Relaxed surfaces of TiBe2Ir2 (I4/mmm)

Miller indices refer to the conventional cell with roughly a = 3.1 Å, c = 13.0 Å. A slab's termination, or an adsorbate's site, needn't be the most stable one. Unless it was free, the lattice is the bulk crystal's, which may come from another functional.

A (001) slab with O added as an adsorbate (Be16Ir16OTi8), relaxed in RPBE with the first 28 atoms held:
41
Lattice="6.1786 0 0 0 6.1786 0 0 0 28.0814" pbc="T T F"
Be 1.538 1.542 6.811
Be 4.627 1.542 6.811
Be 1.538 4.631 6.811
Be 4.627 4.631 6.811
Ir 3.082 3.087 7.845
Ir 6.172 3.087 7.845
Ir 3.082 6.176 7.845
Ir 6.172 6.176 7.845
Ti 1.538 1.542 9.501
Ti 4.627 1.542 9.501
Ti 1.538 4.631 9.501
Ti 4.627 4.631 9.501
Ir 3.082 3.087 10.995
Ir 6.172 3.087 10.995
Ir 3.082 6.176 10.995
Ir 6.172 6.176 10.995
Be 3.082 1.542 12.825
Be 6.172 1.542 12.825
Be 1.538 3.087 12.825
Be 4.627 3.087 12.825
Be 3.082 4.631 12.825
Be 6.172 4.631 12.825
Be 1.538 6.176 12.825
Be 4.627 6.176 12.825
Ir 1.538 1.542 14.655
Ir 4.627 1.542 14.655
Ir 1.538 4.631 14.655
Ir 4.627 4.631 14.655
Ti 6.173 3.085 16.122
Ti 3.078 0.002 16.242
Ti 3.101 3.104 16.274
Ti 6.154 6.158 16.274
Ir 1.477 1.602 17.697
Ir 4.583 1.588 17.739
Ir 4.628 4.63 17.712
Ir 1.491 4.675 17.739
Be 6.148 3.11 18.753
Be 1.481 0.051 19.446
Be 3.029 1.599 19.446
Be 3.629 5.629 19.38
O 2.764 0.316 20.328
